Relaxed crystal structures

RbCrV2O7 (P2/c), relaxed in r2SCAN+U:
{"group": "P2/c", "cell": {"a": 8.409, "b": 4.868, "c": 6.865, "beta": 101.07}, "sites": [["Rb", "2e", 0, 0.3911, 0.25], ["Cr", "2b", 0.5, 0.5, 0], ["V", "4g", 0.3305, 0.0035, 0.1236], ["O", "2f", 0.5, 0.7143, 0.25], ["O", "4g", 0.1543, 0.1232, 0.6218], ["O", "4g", 0.2966, 0.3219, 0.0214], ["O", "4g", 0.3887, 0.1593, 0.3881]]}

RbCr4O8 (I4/m), relaxed in r2SCAN+U:
{"group": "I4/m", "cell": {"a": 9.82, "c": 2.962}, "sites": [["Rb", "2a", 0, 0, 0], ["Cr", "8h", 0.1533, 0.3375, 0], ["O", "8h", 0.0385, 0.663, 0], ["O", "8h", 0.2947, 0.6556, 0]]}

Cr3O5 (C2/c), relaxed in r2SCAN+U:
{"group": "C2/c", "cell": {"a": 9.708, "b": 5.008, "c": 7, "beta": 111.78}, "sites": [["Cr", "4a", 0, 0, 0], ["Cr", "8f", 0.1263, 0.4935, 0.2144], ["O", "4e", 0, 0.8005, 0.25], ["O", "8f", 0.0821, 0.3407, 0.4459], ["O", "8f", 0.1878, 0.1532, 0.1543]]}

Cr3O5 (C2/c), relaxed in HSE06:
{"group": "C2/c", "cell": {"a": 9.673, "b": 4.991, "c": 7, "beta": 112.42}, "sites": [["Cr", "4a", 0, 0, 0], ["Cr", "8f", 0.1235, 0.491, 0.2146], ["O", "4e", 0, 0.8064, 0.25], ["O", "8f", 0.0823, 0.3373, 0.4478], ["O", "8f", 0.1834, 0.1469, 0.1517]]}

Cr5VO10 (P1), relaxed in r2SCAN+U:
{"group": "P1", "cell": {"a": 5.5, "b": 5.491, "c": 6.983, "alpha": 109.01, "beta": 108.95, "gamma": 54.29}, "sites": [["V", "1a", 0.129, 0.141, 0.226], ["Cr", "1a", 0.1254, 0.1246, 0.7208], ["Cr", "1a", 0.871, 0.8804, 0.2895], ["Cr", "1a", 0.8746, 0.8696, 0.7915], ["Cr", "1a", 0.4936, 0.4984, 0.003], ["Cr", "1a", 0.4957, 0.5107, 0.5094], ["O", "1a", 0.2921, 0.7081, 0.2546], ["O", "1a", 0.6923, 0.3048, 0.7539], ["O", "1a", 0.8462, 0.5258, 0.1606], ["O", "1a", 0.5256, 0.8525, 0.6566], ["O", "1a", 0.4493, 0.1566, 0.3424], ["O", "1a", 0.1496, 0.4699, 0.8519], ["O", "1a", 0.9155, 0.2407, 0.4434], ["O", "1a", 0.233, 0.9297, 0.9559], ["O", "1a", 0.7503, 0.0793, 0.0579], ["O", "1a", 0.0742, 0.7627, 0.5607]]}

Cr5VO10 (P-1), relaxed in r2SCAN+U:
{"group": "P-1", "cell": {"a": 5.47, "b": 5.446, "c": 7.057, "alpha": 109.83, "beta": 109.13, "gamma": 54.58}, "sites": [["V", "1a", 0, 0, 0], ["Cr", "1b", 0, 0, 0.5], ["Cr", "2i", 0.6307, 0.6185, 0.2154], ["Cr", "2i", 0.6132, 0.6317, 0.7122], ["O", "2i", 0.1985, 0.8035, 0.2507], ["O", "2i", 0.7438, 0.422, 0.445], ["O", "2i", 0.4216, 0.7465, 0.949], ["O", "2i", 0.0405, 0.3294, 0.1488], ["O", "2i", 0.3379, 0.0356, 0.6542]]}

CrO2 (Pbcn), relaxed in r2SCAN+U:
{"group": "Pbcn", "cell": {"a": 4.264, "b": 5.384, "c": 4.9}, "sites": [["Cr", "4c", 0, 0.1453, 0.25], ["O", "8d", 0.2646, 0.383, 0.4167]]}

Cr2VO6 (Cm), relaxed in r2SCAN+U:
{"group": "Cm", "cell": {"a": 8.58, "b": 6.324, "c": 6.997, "beta": 113.04}, "sites": [["V", "2a", 0.99, 0, 0.02], ["V", "2a", 0.0069, 0, 0.5248], ["Cr", "2a", 0.335, 0, 0.3238], ["Cr", "2a", 0.6664, 0, 0.6696], ["Cr", "2a", 0.3395, 0, 0.8282], ["Cr", "2a", 0.6633, 0, 0.1663], ["O", "2a", 0.8993, 0, 0.2043], ["O", "2a", 0.2257, 0, 0.5244], ["O", "2a", 0.5689, 0, 0.8671], ["O", "2a", 0.0985, 0, 0.7899], ["O", "2a", 0.4325, 0, 0.1282], ["O", "2a", 0.7752, 0, 0.4681], ["O", "4b", -0.0004, 0.2995, 0.4978], ["O", "4b", 0.3418, 0.3063, 0.8414], ["O", "4b", 0.6579, 0.3066, 0.1554]]}

Cr4O7 (P-1), relaxed in r2SCAN:
{"group": "P-1", "cell": {"a": 5.383, "b": 6.964, "c": 6.684, "alpha": 63.92, "beta": 102.88, "gamma": 108.35}, "sites": [["Cr", "2i", 0.2139, 0.084, 0.1346], ["Cr", "2i", 0.2193, 0.5935, 0.1275], ["Cr", "2i", 0.6854, 0.2331, 0.4089], ["Cr", "2i", 0.6798, 0.7337, 0.4038], ["O", "2i", 0.103, 0.8507, 0.0277], ["O", "2i", 0.5821, 0.7381, 0.1117], ["O", "2i", 0.8653, 0.4155, 0.1599], ["O", "2i", 0.3338, 0.3043, 0.2759], ["O", "2i", 0.5276, 0.9842, 0.3258], ["O", "2i", 0.0359, 0.8757, 0.3956], ["O", "2i", 0.2911, 0.5686, 0.4448]]}

RbCr8O16 (P4/n), relaxed in r2SCAN:
{"group": "P4/n", "origin": 2, "cell": {"a": 9.812, "c": 5.824}, "sites": [["Rb", "2c", 0.25, 0.25, 0.8726], ["Cr", "8g", 0.0954, 0.9121, 0.8747], ["Cr", "8g", 0.0973, 0.9141, 0.3753], ["O", "8g", 0.2876, 0.9128, 0.8747], ["O", "8g", 0.2882, 0.9119, 0.3753], ["O", "8g", 0.9067, 0.9565, 0.876], ["O", "8g", 0.9074, 0.9569, 0.374]]}

CrV2O5 (Cc), relaxed in r2SCAN+U:
{"group": "Cc", "cell": {"a": 10.006, "b": 5.05, "c": 6.926, "beta": 111.8}, "sites": [["V", "4a", 0.136, -0.0069, 0.226], ["V", "4a", 0.8707, 0.0012, 0.2747], ["Cr", "4a", 0.0048, 0.4942, 0.0016], ["O", "4a", 0.0049, 0.6999, 0.2468], ["O", "4a", 0.1903, 0.3395, 0.159], ["O", "4a", 0.8068, 0.3584, 0.3375], ["O", "4a", 0.0824, 0.1601, 0.4452], ["O", "4a", 0.9244, 0.1576, 0.0548]]}

CrV2O5 (Cc), relaxed in HSE06:
{"group": "Cc", "cell": {"a": 10.006, "b": 5.01, "c": 6.918, "beta": 111.9}, "sites": [["V", "4a", 0.137, -0.0071, 0.226], ["V", "4a", 0.8734, -0.0022, 0.2771], ["Cr", "4a", 0.0061, 0.4937, -0.0013], ["O", "4a", 0.0063, 0.6987, 0.245], ["O", "4a", 0.1905, 0.3391, 0.1595], ["O", "4a", 0.8052, 0.3614, 0.3366], ["O", "4a", 0.0835, 0.157, 0.446], ["O", "4a", 0.9266, 0.1596, 0.0582]]}

CrVO4 (Cc), relaxed in HSE06:
{"group": "Cc", "cell": {"a": 5.757, "b": 9.122, "c": 5.383, "beta": 120.98}, "sites": [["Cr", "4a", 0, 0.1332, 0], ["V", "4a", 0.0482, 0.3705, 0.5545], ["O", "4a", 0.1365, 0.2803, 0.307], ["O", "4a", 0.1632, 0.2291, 0.8036], ["O", "4a", 0.3385, 0.4749, 0.6938], ["O", "4a", 0.3547, 0.0372, 0.1641]]}
